Relaxed structures: Im-3m Ta(100) on P213 CoSi(100)

9 cells of Ta(100) on 5 of CoSi(100), with [010] along [012]; the film is strained by −1.0% and −1.0% in the plane and +1.5% along its normal. The learned potential PET-MAD placed the film on the substrate, for up to three pairs of terminations. DFT then relaxed up to 6 Å on each side of the interface, with the rest of the substrate held and the rest of the film rigid, and the same atoms of each slab alone.

The strained slab of Im-3m Ta(100) alone (Ta63), relaxed in r2SCAN+rVV10:
63
Lattice="4.3759 8.7518 0 -8.7518 4.3759 0 0 0 23.04" pbc="T T F"
Ta -1.666 1.109 6.643
Ta -4.584 2.568 6.643
Ta -7.501 4.027 6.643
Ta -0.208 4.027 6.643
Ta -3.125 5.485 6.643
Ta -6.042 6.944 6.643
Ta 1.251 6.944 6.643
Ta -1.666 8.403 6.643
Ta -4.584 9.861 6.643
Ta 0.522 1.839 8.146
Ta -2.396 3.297 8.146
Ta -5.313 4.756 8.146
Ta 1.98 4.756 8.146
Ta -0.937 6.215 8.146
Ta -3.854 7.673 8.146
Ta 3.439 7.673 8.146
Ta 0.522 9.132 8.146
Ta -2.396 10.591 8.146
Ta -1.666 1.109 9.8
Ta -4.584 2.568 9.8
Ta -7.501 4.027 9.8
Ta -0.208 4.027 9.8
Ta -3.125 5.485 9.8
Ta -6.042 6.944 9.8
Ta 1.251 6.944 9.8
Ta -1.666 8.402 9.8
Ta -4.584 9.861 9.8
Ta 0.522 1.839 11.516
Ta -2.396 3.297 11.516
Ta -5.313 4.756 11.516
Ta 1.98 4.756 11.516
Ta -0.937 6.214 11.516
Ta -3.854 7.673 11.516
Ta 3.439 7.673 11.516
Ta 0.522 9.132 11.516
Ta -2.396 10.59 11.516
Ta -1.668 1.108 13.214
Ta -4.586 2.567 13.214
Ta -7.503 4.025 13.214
Ta -0.21 4.025 13.214
Ta -3.127 5.484 13.214
Ta -6.044 6.942 13.214
Ta 1.249 6.942 13.214
Ta -1.668 8.401 13.214
Ta -4.586 9.86 13.214
Ta 0.517 1.836 14.894
Ta -2.4 3.295 14.894
Ta -5.318 4.754 14.894
Ta 1.976 4.754 14.894
Ta -0.942 6.212 14.894
Ta -3.859 7.671 14.894
Ta 3.434 7.671 14.894
Ta 0.517 9.13 14.894
Ta -2.4 10.588 14.894
Ta -1.672 1.108 16.364
Ta -4.59 2.567 16.364
Ta -7.507 4.025 16.364
Ta -0.214 4.025 16.364
Ta -3.131 5.484 16.364
Ta -6.048 6.942 16.364
Ta 1.245 6.942 16.364
Ta -1.672 8.401 16.364
Ta -4.59 9.86 16.364
